Relaxed structures from a DFT study of interstitial F in a stack of monoclinic HfO2(010) between TiN(001) electrodes with 3.7 more O per nm²

They can include metastable forms and reference structures, such as a clean host or a free molecule. Learned potentials proposed many of the starting structures, and made any amorphous part.

A periodic cell (FHf56N60O120Ti60), relaxed in r2SCAN:
297
Lattice="10.59 0 0 3.6134 10.0883 0 -0.6001 1.0899 30.2853" pbc="T T T"
N 8.744 0.359 0.073
N 4.664 1.216 0.112
N 11.133 2.065 0.106
N 7.013 2.897 0.112
N 2.923 3.756 0.085
N 9.387 4.548 0.142
N 11.787 6.219 0.084
N 7.651 7.096 0.097
N 3.511 7.976 0.073
N 10.006 8.756 0.148
N 5.899 9.663 0.109
N 5.293 5.443 0.164
N 6.714 0.796 2.126
N 2.598 1.644 2.117
N 9.079 2.473 2.122
N 4.963 3.317 2.123
N 11.452 4.155 2.127
N 3.229 5.853 2.123
N 9.703 6.661 2.122
N 5.591 7.543 2.111
N 12.062 8.35 2.116
N 7.96 9.202 2.148
N 3.839 10.052 2.115
Ti 8.771 0.363 2.172
Ti 4.658 1.201 2.19
Ti 11.132 2.062 2.168
Ti 7.021 2.91 2.194
Ti 2.904 3.75 2.178
Ti 9.395 4.564 2.192
N 7.333 4.999 2.153
Ti 5.288 5.436 2.199
Ti 11.764 6.241 2.189
Ti 7.645 7.102 2.195
Ti 3.529 7.967 2.182
Ti 10.008 8.767 2.195
Ti 5.896 9.64 2.18
Ti 5.592 7.537 4.245
N 8.768 0.376 4.275
Ti 6.717 0.791 4.276
N 4.656 1.218 4.273
Ti 2.595 1.645 4.272
N 11.134 2.06 4.272
Ti 9.085 2.468 4.259
N 7.025 2.895 4.281
Ti 4.964 3.317 4.251
N 2.913 3.746 4.265
Ti 11.453 4.156 4.296
N 9.393 4.572 4.279
Ti 7.334 4.988 4.302
N 5.28 5.425 4.277
Ti 3.228 5.852 4.277
N 11.758 6.262 4.272
Ti 9.698 6.672 4.27
N 7.645 7.099 4.268
N 3.533 7.952 4.267
Ti 12.063 8.368 4.252
N 10.013 8.778 4.282
Ti 7.962 9.208 4.295
N 5.901 9.629 4.266
Ti 3.841 10.055 4.289
Ti 7.638 7.089 6.345
Ti 8.771 0.374 6.379
N 6.714 0.791 6.431
Ti 4.654 1.235 6.357
N 2.598 1.641 6.423
Ti 0.542 2.073 6.376
N 9.087 2.472 6.434
Ti 7.029 2.883 6.366
N 4.966 3.322 6.399
Ti 2.918 3.757 6.351
N 11.454 4.174 6.431
Ti 9.397 4.557 6.364
N 7.335 4.981 6.434
Ti 5.281 5.422 6.35
N 3.223 5.863 6.423
Ti 11.752 6.283 6.356
N 9.697 6.671 6.422
N 5.593 7.525 6.394
Ti 3.532 7.96 6.355
N 12.064 8.368 6.421
Ti 10.021 8.774 6.368
N 7.963 9.208 6.423
Ti 5.905 9.615 6.353
N 3.847 10.051 6.426
N 8.771 0.37 8.44
N 4.648 1.22 8.436
N 7.026 2.86 8.441
N 2.92 3.769 8.401
N 5.276 5.428 8.448
N 7.632 7.081 8.38
N 3.54 7.976 8.409
N 5.913 9.629 8.436
N 0.568 2.077 8.478
N 9.414 4.548 8.472
N 11.73 6.304 8.46
N 10.002 8.767 8.465
Ti 6.751 0.855 8.588
Ti 2.57 1.596 8.556
Ti 4.861 3.337 8.645
Ti 11.51 4.241 8.592
Ti 7.3 4.906 8.586
Ti 3.262 5.946 8.576
Ti 9.637 6.617 8.579
Ti 5.702 7.506 8.646
Ti 7.984 9.254 8.554
Ti 3.822 9.973 8.585
Ti 9.179 2.49 8.697
Ti 11.969 8.352 8.726
O 4.794 3.272 10.447
O 2.375 1.506 10.538
O 1.253 4.26 10.522
O 7.294 4.51 10.489
O 3.223 6.39 10.462
O 9.251 6.648 10.458
O 5.812 7.591 10.452
O 8.178 9.339 10.512
O 3.605 9.838 10.542
O 6.998 0.946 10.56
O 9.434 2.265 10.582
O 11.707 8.562 10.605
Hf 0.782 2.49 11.452
Hf 6.383 2.741 11.455
Hf 4.221 8.047 11.495
Hf 9.772 8.358 11.467
Hf 12.414 10.47 11.649
Hf 7.109 10.485 11.888
Hf 2.56 5.269 12.002
Hf 8.058 5.629 11.979
O 5.06 1.511 12.548
O 10.266 1.429 12.779
O 4.117 6.549 12.813
O 9.535 6.82 12.842
O 5.632 9.181 12.772
O 10.971 9.286 12.925
O 7.666 1.722 12.993
O 1.138 3.944 12.982
O 6.521 4.122 12.969
O 9.089 4.288 13.013
O 2.954 9.051 12.951
O 2.303 1.602 13.11
O 3.759 4.102 13.097
O 8.328 9.162 13.052
O 12.147 6.518 13.175
O 6.838 6.623 13.187
Hf 5.237 5.406 14.035
Hf 10.545 5.442 14.03
Hf 4.4 10.418 14.043
Hf 9.716 10.523 14.042
Hf 2.571 3.162 14.512
Hf 7.916 3.234 14.457
Hf 7.047 8.205 14.475
Hf 12.328 8.196 14.454
O 6.219 2.131 15.145
O 0.904 2.058 15.174
O 5.376 7.134 15.206
O 10.699 7.126 15.228
O 9.34 4.536 15.513
O 3.167 9.532 15.48
O 5.84 9.599 15.527
O 8.486 9.622 15.527
O 11.127 9.617 15.525
O 4.044 4.535 15.573
O 1.378 4.551 15.557
O 6.69 4.572 15.562
O 8.031 7.134 15.843
O 3.569 2.054 15.87
O 8.83 2.075 15.859
O 2.711 7.102 15.871
Hf 10.548 3.132 16.614
Hf 5.265 3.163 16.633
Hf 4.392 8.19 16.645
Hf 9.7 8.218 16.614
Hf 7.94 5.443 17.047
Hf 12.413 10.45 17.026
Hf 2.65 5.414 17.067
Hf 7.087 10.47 17.06
O 0.001 1.307 17.559
O 5.195 1.442 17.747
O 4.343 6.484 17.766
O 9.631 6.531 17.766
O 1.234 4.016 18.075
O 6.538 4.022 18.092
O 9.137 4.112 18.086
O 5.64 9.125 18.099
O 8.296 9.081 18.139
O 10.958 9.084 18.076
O 3.889 4.023 18.177
O 2.999 9.053 18.162
O 7.899 1.419 18.495
O 2.526 1.487 18.5
O 6.974 6.503 18.464
O 12.286 6.481 18.499
Hf 5.316 5.397 19.203
Hf 10.58 5.403 19.189
Hf 9.759 10.473 19.201
Hf 4.446 10.566 19.244
F 10.095 2.521 19.57
Hf 7.998 3.122 19.639
Hf 7.045 8.194 19.624
Hf 12.334 8.203 19.632
Hf 2.652 3.149 19.69
O 6.253 2.092 20.305
O 5.343 7.096 20.342
O 10.633 7.123 20.335
O 8.486 9.585 20.648
O 1.375 4.487 20.712
O 4.042 4.539 20.693
O 9.325 4.605 20.712
O 5.845 9.513 20.726
O 3.173 9.624 20.687
O 1.311 1.852 20.78
O 6.695 4.539 20.75
O 11.119 9.582 20.752
O 3.757 2.051 20.983
O 2.696 7.12 21.06
O 7.991 7.128 21.07
O 8.651 2.17 21.348
Hf 10.537 3.052 21.727
Hf 5.312 3.152 21.763
Hf 4.387 8.19 21.754
Hf 9.675 8.191 21.769
Hf 2.625 5.399 22.205
Hf 7.957 5.422 22.213
Hf 7.058 10.501 22.164
Hf 12.346 10.464 22.263
O -0.17 1.452 23.041
O 5.151 1.502 22.99
O 4.3 6.491 22.955
O 9.605 6.528 22.992
O 8.257 9.112 23.241
O 1.203 3.985 23.258
O 3.843 4.008 23.287
O 6.512 4.027 23.329
O 2.983 9.051 23.299
O 5.616 9.051 23.254
O 10.93 9.06 23.281
O 9.178 4.065 23.354
O 1.627 6.478 23.588
O 6.938 6.499 23.621
O 2.493 1.403 23.668
O 7.793 1.449 23.704
Hf 5.276 5.424 24.34
Hf 9.735 10.454 24.331
Hf 10.595 5.383 24.357
Hf 4.407 10.374 24.372
Hf 2.616 3.095 24.767
Hf 7.941 3.191 24.79
Hf 7.084 8.217 24.78
Hf 12.364 8.157 24.797
O 5.484 6.992 25.64
O 10.773 7.075 25.652
O 8.56 9.502 25.738
O 1.055 1.8 25.837
O 6.421 1.908 25.757
O 4.006 4.452 25.769
O 3.231 9.32 25.806
O 1.361 4.323 25.886
O 9.379 4.557 25.881
O 5.803 9.489 25.858
O 11.183 9.65 25.852
O 2.797 6.789 25.978
O 8.202 7.064 26.009
O 9.042 2.091 26.064
O 6.699 4.428 26.063
O 3.66 2.016 26.267
Hf 4.268 7.989 26.847
Hf 9.766 8.325 26.82
Hf 5.219 3.132 26.94
Hf 10.504 3.135 27.182
Hf 2.558 5.255 27.349
Hf 8.096 5.562 27.321
Hf 7.913 1.03 27.369
Hf 5.954 10.877 27.362
O 11.222 5.047 28.221
O 9.859 1.259 28.253
O 6.335 2.027 28.304
O 1.715 2.57 28.271
O 8.727 3.787 28.293
O 4.143 4.274 28.317
O 5.033 9.108 28.339
O 11.065 9.351 28.313
O 6.512 6.021 28.379
O 3.074 6.964 28.366
O 9.104 7.214 28.367
O 7.536 10.349 28.385
Ti 10.95 5.26 30.096
Ti 3.145 11.123 30.128
Ti 1.961 2.668 30.243
Ti 8.505 3.644 30.243
Ti 6.623 6.107 30.183
Ti 2.69 6.997 30.247
Ti 9.064 7.664 30.249
Ti 5.026 8.71 30.241
Ti 11.403 9.373 30.235
Ti 7.466 10.276 30.185
Ti 6.143 1.932 30.275
Ti 4.34 4.36 30.275

A periodic cell (FHf56N60O120Ti60), relaxed in r2SCAN:
297
Lattice="10.59 0 0 3.6134 10.0883 0 -0.6001 1.0899 30.2853" pbc="T T T"
N 8.746 0.357 0.064
N 4.666 1.214 0.106
N 11.133 2.064 0.102
N 7.014 2.894 0.106
N 2.924 3.756 0.077
N 9.387 4.546 0.133
N 11.787 6.219 0.083
N 7.651 7.095 0.095
N 3.513 7.975 0.071
N 10.007 8.755 0.142
N 5.9 9.663 0.101
N 5.295 5.442 0.163
N 6.715 0.794 2.12
N 2.6 1.643 2.111
N 9.08 2.472 2.116
N 4.964 3.315 2.119
N 11.453 4.155 2.121
N 7.334 4.997 2.149
N 3.23 5.852 2.12
N 9.704 6.66 2.119
N 5.592 7.542 2.108
N 12.063 8.349 2.112
N 7.961 9.201 2.143
N 3.84 10.051 2.108
Ti 8.772 0.361 2.167
Ti 4.66 1.2 2.186
Ti 11.133 2.061 2.163
Ti 7.022 2.908 2.189
Ti 2.906 3.748 2.175
Ti 9.395 4.563 2.188
Ti 5.29 5.434 2.198
Ti 11.765 6.24 2.187
Ti 7.646 7.101 2.193
Ti 3.53 7.966 2.179
Ti 10.009 8.766 2.192
Ti 5.898 9.64 2.176
Ti 4.965 3.315 4.247
Ti 5.593 7.535 4.24
Ti 12.064 8.367 4.247
N 8.769 0.374 4.271
Ti 6.719 0.79 4.272
N 4.657 1.217 4.269
Ti 2.596 1.643 4.265
N 11.135 2.059 4.268
Ti 9.086 2.467 4.251
N 7.026 2.894 4.277
N 2.914 3.744 4.261
Ti 11.454 4.154 4.29
N 9.394 4.571 4.276
Ti 7.335 4.986 4.299
N 5.282 5.424 4.274
Ti 3.229 5.851 4.273
N 11.759 6.261 4.27
Ti 9.699 6.671 4.265
N 7.646 7.098 4.266
N 3.534 7.951 4.264
N 10.014 8.777 4.278
Ti 7.963 9.206 4.292
N 5.902 9.628 4.262
Ti 3.842 10.054 4.284
Ti 2.918 3.756 6.347
Ti 5.282 5.421 6.347
Ti 7.639 7.087 6.343
Ti 5.905 9.613 6.349
Ti 8.772 0.373 6.375
N 6.715 0.791 6.426
Ti 4.655 1.234 6.353
N 2.599 1.639 6.417
Ti 0.542 2.072 6.371
N 9.088 2.471 6.427
Ti 7.031 2.883 6.362
N 4.967 3.32 6.395
N 11.454 4.173 6.426
Ti 9.398 4.555 6.361
N 7.336 4.98 6.432
N 3.224 5.862 6.421
Ti 11.753 6.282 6.354
N 9.698 6.67 6.42
N 5.594 7.524 6.39
Ti 3.532 7.958 6.351
N 12.065 8.367 6.416
Ti 10.023 8.773 6.365
N 7.964 9.206 6.42
N 3.848 10.05 6.421
N 8.771 0.37 8.437
N 4.649 1.219 8.431
N 7.03 2.86 8.433
N 2.921 3.767 8.395
N 5.276 5.426 8.447
N 7.633 7.08 8.379
N 3.54 7.975 8.401
N 5.913 9.626 8.431
N 0.569 2.075 8.467
N 9.416 4.547 8.47
N 11.73 6.304 8.459
N 10.004 8.767 8.458
Ti 6.753 0.857 8.583
Ti 2.571 1.593 8.556
Ti 4.86 3.336 8.643
Ti 11.513 4.24 8.594
Ti 7.301 4.901 8.586
Ti 3.263 5.948 8.579
Ti 9.637 6.616 8.581
Ti 5.704 7.505 8.647
Ti 7.986 9.254 8.552
Ti 3.822 9.969 8.585
Ti 9.182 2.489 8.704
Ti 11.966 8.352 8.732
O 4.789 3.264 10.443
O 2.376 1.497 10.524
O 1.261 4.261 10.515
O 7.293 4.503 10.489
O 3.222 6.399 10.461
O 9.254 6.646 10.463
O 5.814 7.592 10.45
O 8.184 9.339 10.511
O 3.597 9.827 10.535
O 7 0.957 10.557
O 9.446 2.266 10.575
O 11.693 8.566 10.608
Hf 0.801 2.495 11.464
Hf 6.371 2.735 11.468
Hf 4.23 8.052 11.508
Hf 9.768 8.356 11.48
Hf 12.411 10.477 11.647
Hf 7.107 10.478 11.889
Hf 2.56 5.289 12.009
Hf 8.058 5.622 11.981
O 5.052 1.508 12.562
O 10.259 1.432 12.764
O 4.123 6.549 12.819
O 5.626 9.185 12.765
O 9.528 6.822 12.851
O 2.947 9.056 12.948
O 10.964 9.289 12.942
O 7.657 1.725 12.992
O 1.143 3.963 12.976
O 6.523 4.124 12.971
O 9.095 4.292 13.022
O 2.291 1.617 13.071
O 3.766 4.11 13.09
O 8.319 9.16 13.059
O 12.143 6.538 13.177
O 6.843 6.62 13.189
Hf 5.242 5.396 14.048
Hf 10.551 5.455 14.032
Hf 4.385 10.421 14.04
Hf 9.709 10.517 14.062
Hf 2.591 3.159 14.497
Hf 7.919 3.238 14.457
Hf 7.049 8.188 14.49
Hf 12.321 8.23 14.471
O 0.919 2.076 15.121
O 6.219 2.122 15.161
O 5.386 7.115 15.207
O 10.697 7.136 15.239
O 1.397 4.553 15.547
O 9.343 4.561 15.529
O 3.147 9.548 15.475
O 5.813 9.586 15.499
O 8.482 9.604 15.542
O 4.07 4.501 15.587
O 6.71 4.562 15.575
O 11.122 9.628 15.569
O 3.56 2.022 15.839
O 8.883 2.073 15.788
O 2.719 7.086 15.839
O 8.024 7.122 15.874
Hf 10.57 3.147 16.566
Hf 4.368 8.191 16.616
Hf 9.701 8.214 16.624
Hf 5.268 3.112 16.664
Hf 2.652 5.421 17.059
Hf 7.94 5.422 17.075
Hf 7.013 10.461 17.066
Hf 12.38 10.56 17.101
O 0.063 1.353 17.477
O 4.956 1.474 17.844
O 4.337 6.485 17.757
O 9.632 6.492 17.767
O 7.403 1.669 18.049
O 1.209 4.029 18.075
O 9.155 3.988 18.141
O 6.483 4.098 18.102
O 3 9.009 18.117
O 5.63 9.075 18.078
O 8.282 9.073 18.135
O 10.951 9.126 18.116
O 3.843 4.028 18.18
O 2.46 1.434 18.523
O 6.985 6.516 18.488
O 12.284 6.489 18.494
Hf 9.674 10.465 19.138
Hf 5.283 5.419 19.204
Hf 10.583 5.409 19.197
Hf 4.329 10.492 19.19
F 9.211 1.013 19.259
Hf 7.883 3.045 19.584
Hf 2.57 3.14 19.629
Hf 7.01 8.216 19.627
Hf 12.335 8.209 19.64
O 6.189 2.037 20.329
O 0.816 2.105 20.335
O 10.629 7.132 20.329
O 5.351 7.11 20.363
O 4.033 4.531 20.689
O 6.688 4.487 20.729
O 9.33 4.558 20.665
O 3.187 9.501 20.741
O 5.787 9.591 20.736
O 8.436 9.59 20.651
O 1.37 4.528 20.752
O 11.092 9.597 20.753
O 3.52 2.083 21.081
O 2.694 7.082 21.064
O 7.983 7.129 21.063
O 8.712 2.217 21.272
Hf 5.241 3.143 21.768
Hf 10.504 3.162 21.803
Hf 4.385 8.172 21.781
Hf 9.676 8.2 21.762
Hf 2.627 5.395 22.215
Hf 7.936 5.422 22.184
Hf 7.061 10.45 22.195
Hf 12.368 10.481 22.215
O -0.116 1.448 22.968
O 5.145 1.47 22.958
O 4.297 6.479 22.984
O 9.616 6.51 22.956
O 1.2 3.995 23.303
O 3.842 3.991 23.302
O 6.488 4.014 23.302
O 9.161 4.081 23.349
O 5.637 9.041 23.265
O 2.986 9.076 23.316
O 8.282 9.077 23.255
O 10.948 9.061 23.271
O 1.628 6.486 23.602
O 6.951 6.478 23.623
O 2.495 1.393 23.684
O 7.81 1.465 23.657
Hf 9.755 10.451 24.317
Hf 5.28 5.408 24.352
Hf 10.589 5.417 24.374
Hf 4.411 10.379 24.372
Hf 2.611 3.09 24.787
Hf 7.927 3.195 24.787
Hf 7.09 8.207 24.794
Hf 12.371 8.171 24.799
O 5.488 6.99 25.641
O 6.409 1.923 25.717
O 10.769 7.095 25.653
O 8.568 9.511 25.731
O 1.048 1.803 25.834
O 4 4.451 25.776
O 3.238 9.324 25.816
O 11.188 9.669 25.846
O 1.356 4.327 25.903
O 9.373 4.561 25.878
O 5.806 9.492 25.859
O 9.038 2.095 26.05
O 2.791 6.792 25.987
O 8.21 7.064 26.015
O 6.695 4.433 26.056
O 3.653 2.013 26.28
Hf 4.269 7.983 26.849
Hf 9.767 8.344 26.826
Hf 5.218 3.128 26.939
Hf 10.503 3.143 27.18
Hf 8.107 5.565 27.333
Hf 7.933 1.034 27.378
Hf 2.555 5.255 27.362
Hf 5.942 10.872 27.374
O 9.871 1.258 28.245
O 11.209 5.052 28.223
O 6.338 2.018 28.29
O 1.715 2.58 28.267
O 8.722 3.774 28.285
O 4.149 4.274 28.317
O 5.032 9.102 28.339
O 11.075 9.352 28.306
O 6.514 6.022 28.375
O 3.074 6.966 28.37
O 9.104 7.224 28.366
O 7.532 10.341 28.381
Ti 10.948 5.262 30.102
Ti 3.148 11.122 30.13
Ti 1.961 2.67 30.242
Ti 8.505 3.64 30.244
Ti 6.624 6.107 30.181
Ti 2.69 6.995 30.249
Ti 5.027 8.707 30.244
Ti 11.406 9.372 30.237
Ti 7.466 10.276 30.183
Ti 6.143 1.928 30.27
Ti 4.344 4.358 30.274
Ti 9.064 7.666 30.252

A periodic cell (FHf56N60O120Ti60), relaxed in r2SCAN:
297
Lattice="10.59 0 0 3.6134 10.0883 0 -0.6001 1.0899 30.2853" pbc="T T T"
N 8.747 0.361 0.063
N 4.667 1.217 0.106
N 11.134 2.068 0.1
N 7.015 2.897 0.104
N 2.925 3.761 0.076
N 9.389 4.549 0.13
N 11.789 6.223 0.081
N 7.652 7.098 0.094
N 3.514 7.979 0.07
N 10.009 8.757 0.14
N 5.901 9.668 0.102
N 5.296 5.446 0.161
N 6.716 0.796 2.118
N 2.6 1.646 2.111
N 9.08 2.474 2.113
N 4.964 3.318 2.119
N 11.453 4.158 2.12
N 7.335 4.999 2.147
N 3.23 5.855 2.118
N 9.704 6.662 2.117
N 5.593 7.545 2.107
N 12.064 8.351 2.109
N 7.961 9.204 2.142
N 3.84 10.054 2.106
Ti 8.772 0.364 2.165
Ti 4.66 1.202 2.184
Ti 11.132 2.064 2.162
Ti 7.023 2.91 2.188
Ti 2.905 3.752 2.173
Ti 9.395 4.565 2.186
Ti 5.29 5.437 2.196
Ti 11.765 6.243 2.184
Ti 7.646 7.103 2.192
Ti 3.53 7.969 2.176
Ti 10.01 8.769 2.19
Ti 5.899 9.642 2.175
Ti 9.085 2.469 4.248
Ti 4.964 3.316 4.245
Ti 5.593 7.537 4.238
Ti 12.063 8.368 4.244
N 8.768 0.376 4.268
Ti 6.718 0.791 4.27
N 4.657 1.218 4.268
Ti 2.595 1.645 4.264
N 11.134 2.06 4.266
N 7.026 2.895 4.275
N 2.913 3.746 4.26
Ti 11.453 4.156 4.288
N 9.393 4.572 4.273
Ti 7.334 4.987 4.296
N 5.281 5.425 4.273
Ti 3.228 5.852 4.271
N 11.758 6.262 4.268
Ti 9.698 6.672 4.262
N 7.646 7.099 4.265
N 3.533 7.952 4.261
N 10.013 8.778 4.276
Ti 7.962 9.207 4.289
N 5.901 9.629 4.259
Ti 3.841 10.056 4.282
Ti 2.918 3.756 6.345
Ti 5.282 5.42 6.346
Ti 7.638 7.086 6.341
Ti 3.529 7.958 6.347
Ti 5.904 9.613 6.346
Ti 8.768 0.372 6.372
N 6.713 0.791 6.425
Ti 4.654 1.234 6.351
N 2.597 1.639 6.414
Ti 0.539 2.072 6.368
N 9.086 2.471 6.422
Ti 7.029 2.885 6.36
N 4.966 3.321 6.393
N 11.453 4.173 6.423
Ti 9.395 4.557 6.358
N 7.334 4.98 6.432
N 3.222 5.861 6.418
Ti 11.749 6.283 6.352
N 9.696 6.669 6.419
N 5.592 7.524 6.386
N 12.063 8.367 6.412
Ti 10.021 8.771 6.362
N 7.962 9.206 6.418
N 3.845 10.05 6.418
N 8.765 0.368 8.434
N 4.647 1.218 8.429
N 7.028 2.861 8.427
N 2.921 3.764 8.393
N 5.274 5.425 8.447
N 7.632 7.079 8.377
N 3.537 7.972 8.393
N 5.91 9.626 8.427
Ti 2.569 1.591 8.547
N 0.566 2.074 8.464
N 9.412 4.546 8.467
N 11.725 6.304 8.455
N 10.001 8.765 8.451
Ti 6.749 0.857 8.58
Ti 4.86 3.334 8.645
Ti 11.51 4.238 8.587
Ti 7.299 4.899 8.595
Ti 3.26 5.947 8.573
Ti 9.631 6.612 8.585
Ti 5.699 7.506 8.638
Ti 7.985 9.251 8.55
Ti 3.816 9.966 8.577
Ti 9.177 2.49 8.703
Ti 11.959 8.349 8.735
O 4.799 3.253 10.445
O 5.806 7.596 10.439
O 2.37 1.49 10.518
O 1.256 4.261 10.505
O 7.293 4.49 10.502
O 3.206 6.405 10.455
O 9.241 6.625 10.468
O 8.188 9.333 10.505
O 3.577 9.81 10.523
O 7.002 0.97 10.56
O 9.44 2.272 10.565
O 11.668 8.557 10.613
Hf 0.795 2.491 11.447
Hf 6.369 2.729 11.488
Hf 4.226 8.052 11.5
Hf 9.748 8.322 11.499
Hf 12.394 10.46 11.641
Hf 7.095 10.465 11.877
Hf 2.547 5.294 12.001
Hf 8.07 5.582 12.01
O 5.041 1.497 12.569
O 10.256 1.4 12.717
O 5.615 9.183 12.747
O 4.12 6.543 12.806
O 9.54 6.775 12.865
O 7.671 1.695 13.02
O 1.135 3.973 12.957
O 6.549 4.096 13.002
O 2.934 9.036 12.952
O 8.309 9.132 13.036
O 10.945 9.269 12.953
O 2.286 1.605 13.066
O 3.76 4.104 13.063
O 9.097 4.251 13.069
O 12.147 6.508 13.222
O 6.836 6.61 13.173
Hf 5.245 5.397 14.026
Hf 4.363 10.417 14.031
Hf 10.54 5.404 14.099
Hf 9.678 10.505 14.055
Hf 2.552 3.178 14.458
Hf 7.961 3.191 14.514
Hf 7.035 8.185 14.485
Hf 12.296 8.194 14.463
O 0.79 2.153 14.972
O 6.255 2.1 15.171
O 5.366 7.107 15.206
O 10.676 7.122 15.253
O 3.102 9.566 15.478
O 5.787 9.559 15.465
O 8.419 9.6 15.511
O 1.395 4.513 15.609
O 4.051 4.545 15.554
O 6.717 4.539 15.568
O 9.369 4.473 15.581
O 11.062 9.607 15.567
O 3.522 2.077 15.818
O 2.702 7.109 15.871
O 8.007 7.089 15.854
O 8.907 2.014 15.974
Hf 5.25 3.155 16.612
Hf 4.37 8.211 16.607
Hf 9.623 8.21 16.625
Hf 10.686 2.931 16.702
Hf 2.652 5.419 17.069
Hf 7.973 5.39 17.067
Hf 12.249 10.412 17.069
Hf 6.905 10.564 17.063
O 1.175 1.227 17.239
O 5.116 1.427 17.65
O 4.33 6.505 17.769
O 9.625 6.508 17.774
O 1.245 4.004 18.147
O 6.504 4.034 18.08
O 5.647 8.994 18.107
O 8.252 9.077 18.135
O 10.899 9.067 18.102
O 2.975 9.174 18.107
O 3.873 4.02 18.164
O 9.153 4.056 18.186
O 7.589 1.462 18.392
F 9.88 1.688 18.467
O 7.004 6.472 18.505
O 12.283 6.502 18.489
O 2.9 1.291 18.905
Hf 5.305 5.424 19.194
Hf 10.583 5.412 19.198
Hf 4.529 10.527 19.167
Hf 9.605 10.483 19.157
Hf 7.874 3.116 19.604
Hf 7.022 8.21 19.612
Hf 12.32 8.219 19.634
Hf 2.653 3.152 19.688
O 6.093 2.093 20.325
O 10.636 7.133 20.341
O 0.93 2.106 20.355
O 5.344 7.11 20.355
O 3.164 9.591 20.637
O 9.335 4.546 20.696
O 4.043 4.555 20.684
O 8.424 9.595 20.689
O 11.086 9.603 20.733
O 6.693 4.513 20.752
O 1.376 4.553 20.776
O 5.782 9.576 20.761
O 8.825 2.092 21.067
O 2.689 7.131 21.065
O 7.997 7.128 21.065
O 3.474 2.185 21.282
Hf 5.241 3.164 21.819
Hf 10.541 3.158 21.779
Hf 4.375 8.212 21.752
Hf 9.676 8.205 21.767
Hf 2.636 5.42 22.217
Hf 7.943 5.445 22.204
Hf 7.064 10.464 22.222
Hf 12.381 10.474 22.191
O -0.114 1.461 22.962
O 5.155 1.481 22.993
O 4.314 6.518 22.967
O 9.619 6.518 22.972
O 1.213 3.994 23.306
O 3.849 4.049 23.333
O 6.494 4.042 23.326
O 9.17 4.063 23.327
O 2.992 9.085 23.28
O 5.637 9.057 23.267
O 8.294 9.088 23.275
O 10.959 9.068 23.263
O 7.81 1.501 23.596
O 1.632 6.493 23.595
O 6.957 6.502 23.636
O 2.508 1.39 23.734
Hf 9.775 10.454 24.32
Hf 5.278 5.445 24.358
Hf 10.598 5.41 24.37
Hf 4.416 10.397 24.372
Hf 2.621 3.107 24.795
Hf 7.936 3.202 24.782
Hf 7.097 8.227 24.807
Hf 12.377 8.176 24.787
O 10.78 7.1 25.646
O 6.432 1.929 25.718
O 5.497 7.007 25.658
O 8.582 9.526 25.743
O 1.052 1.816 25.843
O 4.009 4.469 25.793
O 3.242 9.332 25.793
O 11.205 9.674 25.838
O 1.362 4.34 25.904
O 9.376 4.567 25.866
O 5.807 9.504 25.867
O 9.049 2.096 26.038
O 2.799 6.803 25.981
O 8.218 7.077 26.019
O 6.705 4.442 26.06
O 3.665 2.029 26.291
Hf 4.267 8.002 26.849
Hf 9.779 8.347 26.826
Hf 5.231 3.144 26.942
Hf 10.509 3.148 27.18
Hf 8.112 5.572 27.333
Hf 7.937 1.044 27.372
Hf 2.564 5.265 27.364
Hf 5.952 10.886 27.376
O 9.872 1.265 28.243
O 11.211 5.058 28.22
O 6.342 2.023 28.29
O 1.717 2.589 28.27
O 8.724 3.777 28.279
O 4.155 4.28 28.321
O 5.03 9.115 28.341
O 11.082 9.362 28.301
O 6.522 6.026 28.375
O 3.075 6.976 28.367
O 9.113 7.231 28.366
O 7.536 10.342 28.384
Ti 10.948 5.265 30.098
Ti 3.15 11.126 30.128
Ti 1.963 2.675 30.244
Ti 8.506 3.642 30.243
Ti 6.627 6.11 30.182
Ti 5.027 8.71 30.243
Ti 11.408 9.377 30.234
Ti 7.467 10.278 30.184
Ti 6.144 1.931 30.268
Ti 4.346 4.362 30.276
Ti 2.69 6.999 30.251
Ti 9.067 7.671 30.251
